Relaxed structures: F-43m ZnSe(110) on P-3m1 Rb2PtC2(10-10)

6 cells of ZnSe(110) on 5 of Rb2PtC2(10-10), with [001] along [1-21-6]; the film is strained by +3.8% and −1.0% in the plane and −1.2% along its normal. The learned potential PET-MAD placed the film on the substrate, for up to three pairs of terminations. DFT then relaxed up to 6 Å on each side of the interface, with the rest of the substrate held and the rest of the film rigid, and the same atoms of each slab alone.

The interface (50 C, 25 Pt, 50 Rb, 60 Se and 60 Zn atoms), relaxed in r2SCAN+rVV10:
245
Lattice="-10.3811 5.3518 0 -5.1905 -10.7036 0 0 0 56" pbc="T T F"
Rb -8.747 -8.028 6.825
Rb -13.937 -2.676 6.825
Rb -8.747 -2.676 6.825
Rb -3.556 -2.676 6.825
Rb -8.747 2.676 6.825
C -12.558 -5.357 8.246
Pt -10.598 -5.36 8.227
C -7.368 -5.357 8.246
Pt -5.407 -5.36 8.227
C -12.558 -0.005 8.246
Pt -10.598 -0.008 8.227
C -7.368 -0.005 8.246
Pt -5.407 -0.008 8.227
C -2.177 -0.005 8.246
Pt -0.216 -0.008 8.227
C -13.824 -5.356 8.263
C -8.633 -5.356 8.263
C -3.443 -5.356 8.263
C -8.633 -0.004 8.263
C -3.443 -0.005 8.263
Rb -6.643 -8.03 9.825
Rb -11.834 -2.678 9.825
Rb -6.643 -2.678 9.825
Rb -1.453 -2.678 9.825
Rb -6.643 2.674 9.825
Rb -14.159 -5.35 11.304
Rb -8.969 -5.35 11.304
Rb -3.778 -5.35 11.304
Rb -8.969 0.001 11.304
Rb -3.778 0.001 11.304
C -8.421 -8.028 12.845
C -7.151 -8.028 12.845
Pt -5.191 -8.028 12.845
C -13.611 -2.676 12.845
C -12.341 -2.676 12.845
Pt -10.381 -2.676 12.845
C -8.421 -2.676 12.845
C -7.151 -2.676 12.845
Pt -5.191 -2.676 12.845
C -3.23 -2.676 12.845
C -1.96 -2.676 12.845
Pt -10.381 2.676 12.845
C -8.421 2.676 12.845
C -7.151 2.676 12.845
Pt -5.191 2.676 12.845
Rb -11.848 -5.352 14.39
Rb -6.658 -5.352 14.39
Rb -11.848 0 14.39
Rb -6.658 0 14.39
Rb -1.467 0 14.39
Rb -8.914 -8.028 15.935
Rb -14.104 -2.676 15.935
Rb -8.914 -2.676 15.935
Rb -3.723 -2.676 15.935
Rb -8.914 2.676 15.935
C -13.611 -5.352 17.48
C -12.341 -5.352 17.48
Pt -10.381 -5.352 17.48
C -8.421 -5.352 17.48
C -7.151 -5.352 17.48
Pt -5.191 -5.352 17.48
C -3.23 -5.352 17.48
C -12.341 0 17.48
Pt -10.381 0 17.48
C -8.421 0 17.48
C -7.151 0 17.48
Pt -5.191 0 17.48
C -3.23 0 17.48
C -1.96 0 17.48
Pt 0 0 17.48
Rb -6.658 -8.028 19.025
Rb -11.848 -2.676 19.025
Rb -6.658 -2.676 19.025
Rb -1.467 -2.676 19.025
Rb -6.658 2.676 19.025
Rb -14.104 -5.352 20.57
Rb -8.914 -5.352 20.57
Rb -3.723 -5.352 20.57
Rb -8.914 0 20.57
Rb -3.723 0 20.57
C -8.421 -8.028 22.115
C -7.151 -8.028 22.115
Pt -5.191 -8.028 22.115
C -13.611 -2.676 22.115
C -12.341 -2.676 22.115
Pt -10.381 -2.676 22.115
C -8.421 -2.676 22.115
C -7.151 -2.676 22.115
Pt -5.191 -2.676 22.115
C -3.23 -2.676 22.115
C -1.96 -2.676 22.115
Pt -10.381 2.676 22.115
C -8.421 2.676 22.115
C -7.151 2.676 22.115
Pt -5.191 2.676 22.115
Rb -11.824 -5.36 23.667
Rb -6.649 -5.357 23.661
Rb -11.844 0.005 23.654
Rb -6.635 0.01 23.661
Rb -1.451 0.004 23.683
Rb -8.972 -2.664 25.148
Rb -8.864 -8.037 25.223
Rb -14.095 -2.687 25.18
Rb -3.719 -2.678 25.186
Rb -8.918 2.709 25.189
C -8.308 -5.383 26.741
C -7.04 -5.43 26.727
Pt -5.077 -5.401 26.741
C -3.118 -5.358 26.747
Pt -10.268 -5.338 26.739
C -12.23 0.018 26.722
Pt -10.269 0.033 26.728
C -8.308 0.035 26.729
C -7.039 0.034 26.716
Pt -15.458 -5.326 26.78
C -13.498 -5.326 26.789
C -12.229 -5.321 26.753
Pt -5.078 0.008 26.756
C -3.118 0.007 26.791
C -1.849 0.028 26.772
Rb -6.824 -2.703 28.035
Rb -11.856 -2.641 28.235
Rb -1.631 -2.651 28.27
Rb -6.775 2.694 28.276
Rb -6.541 -8.04 28.42
Se -8.667 -5.547 31.124
Se -13.875 -2.881 31.177
Se -12.129 0.673 31.195
Se -5.181 1.583 31.202
Se -10.388 4.221 31.152
Se -6.94 -1.986 31.28
Zn -13.682 -5.185 31.775
Zn -5.008 -0.709 31.813
Zn -10.218 1.938 31.845
Zn -8.507 -7.802 31.873
Zn -6.773 -4.301 31.85
Zn -11.986 -1.597 31.891
Zn -4.676 -7.599 33.239
Zn -9.847 -4.936 33.19
Zn -2.941 -4.027 33.229
Zn -1.191 -0.481 33.202
Zn -6.392 2.222 33.23
Se -6.838 -8.742 33.299
Se -12.036 -6.049 33.284
Se -5.108 -5.171 33.32
Se -10.31 -2.501 33.321
Se -3.371 -1.595 33.307
Zn -8.155 -1.341 33.289
Se -8.564 1.086 33.331
Se -8.599 -5.6 35.233
Se -13.783 -2.925 35.246
Se -12.052 0.648 35.247
Se -5.129 1.54 35.248
Se -10.32 4.222 35.24
Zn -8.141 -8.033 35.302
Zn -13.328 -5.358 35.294
Zn -6.421 -4.47 35.307
Se -6.854 -2.035 35.266
Zn -11.613 -1.786 35.313
Zn -4.681 -0.892 35.302
Zn -9.881 1.792 35.313
Se -6.846 -8.727 37.242
Zn -4.678 -7.592 37.242
Se -12.037 -6.051 37.242
Se -5.116 -5.159 37.242
Zn -9.869 -4.917 37.242
Zn -2.948 -4.024 37.242
Se -10.306 -2.483 37.242
Se -3.386 -1.591 37.242
Zn -8.139 -1.349 37.242
Zn -1.218 -0.457 37.242
Se -8.576 1.085 37.242
Zn -6.408 2.219 37.242
Zn -8.139 -8.038 39.214
Se -8.576 -5.605 39.214
Zn -13.329 -5.362 39.214
Zn -6.408 -4.471 39.214
Se -13.767 -2.929 39.214
Se -6.846 -2.037 39.214
Zn -11.599 -1.795 39.214
Zn -4.678 -0.903 39.214
Se -12.037 0.639 39.214
Se -5.116 1.531 39.214
Zn -9.869 1.773 39.214
Se -10.306 4.207 39.214
Se -6.846 -8.727 41.186
Zn -4.678 -7.592 41.186
Se -12.037 -6.051 41.186
Se -5.116 -5.159 41.186
Zn -9.869 -4.917 41.186
Zn -2.948 -4.024 41.186
Se -10.306 -2.483 41.186
Se -3.386 -1.591 41.186
Zn -8.139 -1.349 41.186
Zn -1.218 -0.457 41.186
Se -8.576 1.085 41.186
Zn -6.408 2.219 41.186
Zn -8.139 -8.038 43.158
Se -8.576 -5.605 43.158
Zn -13.329 -5.362 43.158
Zn -6.408 -4.471 43.158
Se -13.767 -2.929 43.158
Se -6.846 -2.037 43.158
Zn -11.599 -1.795 43.158
Zn -4.678 -0.903 43.158
Se -12.037 0.639 43.158
Se -5.116 1.531 43.158
Zn -9.869 1.773 43.158
Se -10.306 4.207 43.158
Se -6.861 -8.719 45.142
Zn -4.685 -7.586 45.103
Se -12.051 -6.043 45.142
Se -5.131 -5.151 45.142
Zn -9.875 -4.91 45.103
Zn -2.955 -4.018 45.103
Se -10.321 -2.475 45.142
Se -3.401 -1.583 45.142
Zn -8.145 -1.342 45.103
Zn -1.224 -0.45 45.103
Se -8.591 1.092 45.142
Zn -6.415 2.226 45.103
Se -8.575 -5.606 47.083
Se -13.765 -2.93 47.083
Se -6.845 -2.038 47.083
Se -12.035 0.638 47.083
Se -5.115 1.53 47.083
Se -10.305 4.205 47.083
Zn -8.132 -8.042 47.172
Zn -13.323 -5.366 47.172
Zn -6.402 -4.474 47.172
Zn -11.592 -1.798 47.172
Zn -4.672 -0.906 47.172
Zn -9.862 1.77 47.172
Zn -5.045 -7.388 48.564
Zn -10.235 -4.712 48.564
Zn -3.314 -3.82 48.564
Zn -8.505 -1.144 48.564
Zn -1.584 -0.252 48.564
Zn -6.775 2.424 48.564
Se -6.941 -8.669 49.197
Se -12.131 -5.993 49.197
Se -5.21 -5.101 49.197
Se -10.401 -2.425 49.197
Se -3.48 -1.533 49.197
Se -8.671 1.143 49.197

The strained slab of F-43m ZnSe(110) alone (60 Se and 60 Zn atoms), relaxed in r2SCAN+rVV10:
120
Lattice="-10.3811 5.3518 0 -5.1905 -10.7036 0 0 0 32" pbc="T T F"
Se -8.669 -5.545 7.003
Se -13.86 -2.868 7.002
Se -6.939 -1.978 7.003
Se -12.13 0.699 7.002
Se -5.208 1.592 7.003
Se -10.399 4.267 7.003
Zn -8.504 -7.83 7.638
Zn -13.695 -5.154 7.637
Zn -6.774 -4.263 7.638
Zn -11.965 -1.586 7.637
Zn -5.044 -0.695 7.638
Zn -10.235 1.981 7.637
Zn -4.67 -7.593 9.028
Zn -9.861 -4.917 9.029
Zn -2.94 -4.025 9.028
Zn -8.13 -1.349 9.029
Zn -1.209 -0.457 9.028
Zn -6.4 2.219 9.029
Se -6.843 -8.725 9.119
Se -12.033 -6.049 9.118
Se -5.112 -5.157 9.119
Se -10.303 -2.48 9.118
Se -3.382 -1.589 9.118
Se -8.573 1.087 9.118
Zn -8.144 -8.028 11.098
Se -8.59 -5.594 11.059
Zn -13.334 -5.353 11.097
Zn -6.414 -4.461 11.098
Se -13.78 -2.919 11.059
Se -6.86 -2.027 11.059
Zn -11.604 -1.785 11.098
Zn -4.684 -0.893 11.098
Se -12.05 0.649 11.059
Se -5.129 1.542 11.059
Zn -9.874 1.783 11.098
Se -10.32 4.218 11.059
Se -6.842 -8.725 13.043
Zn -4.674 -7.591 13.043
Se -12.033 -6.05 13.043
Se -5.112 -5.158 13.043
Zn -9.865 -4.915 13.043
Zn -2.944 -4.023 13.043
Se -10.302 -2.482 13.043
Se -3.382 -1.59 13.043
Zn -8.134 -1.347 13.043
Zn -1.214 -0.455 13.043
Se -8.572 1.086 13.043
Zn -6.404 2.221 13.043
Zn -8.134 -8.037 15.015
Se -8.572 -5.604 15.015
Zn -13.325 -5.361 15.015
Zn -6.404 -4.469 15.015
Se -13.763 -2.928 15.015
Se -6.842 -2.036 15.015
Zn -11.595 -1.793 15.015
Zn -4.674 -0.901 15.015
Se -12.033 0.64 15.015
Se -5.112 1.532 15.015
Zn -9.865 1.775 15.015
Se -10.302 4.208 15.015
Se -6.842 -8.725 16.987
Zn -4.674 -7.591 16.987
Se -12.033 -6.05 16.987
Se -5.112 -5.158 16.987
Zn -9.865 -4.915 16.987
Zn -2.944 -4.023 16.987
Se -10.302 -2.482 16.987
Se -3.382 -1.59 16.987
Zn -8.134 -1.347 16.987
Zn -1.214 -0.455 16.987
Se -8.572 1.086 16.987
Zn -6.404 2.221 16.987
Zn -8.134 -8.037 18.959
Se -8.572 -5.604 18.959
Zn -13.325 -5.361 18.959
Zn -6.404 -4.469 18.959
Se -13.763 -2.928 18.959
Se -6.842 -2.036 18.959
Zn -11.595 -1.793 18.959
Zn -4.674 -0.901 18.959
Se -12.033 0.64 18.959
Se -5.112 1.532 18.959
Zn -9.865 1.775 18.959
Se -10.302 4.208 18.959
Se -6.857 -8.718 20.943
Zn -4.681 -7.584 20.904
Se -12.047 -6.042 20.943
Se -5.127 -5.15 20.943
Zn -9.871 -4.908 20.904
Zn -2.95 -4.016 20.904
Se -10.317 -2.474 20.943
Se -3.396 -1.582 20.943
Zn -8.141 -1.34 20.904
Zn -1.22 -0.448 20.904
Se -8.587 1.094 20.943
Zn -6.411 2.228 20.904
Se -8.571 -5.605 22.884
Se -13.761 -2.929 22.884
Se -6.841 -2.037 22.884
Se -12.031 0.639 22.884
Se -5.111 1.531 22.884
Se -10.301 4.207 22.884
Zn -8.128 -8.04 22.973
Zn -13.319 -5.364 22.973
Zn -6.398 -4.472 22.973
Zn -11.588 -1.797 22.973
Zn -4.668 -0.905 22.973
Zn -9.858 1.771 22.973
Zn -5.041 -7.386 24.364
Zn -10.231 -4.71 24.364
Zn -3.31 -3.818 24.364
Zn -8.501 -1.142 24.364
Zn -1.58 -0.25 24.364
Zn -6.771 2.425 24.364
Se -6.937 -8.668 24.998
Se -12.127 -5.992 24.998
Se -5.206 -5.1 24.998
Se -10.397 -2.424 24.998
Se -3.476 -1.532 24.998
Se -8.667 1.144 24.998
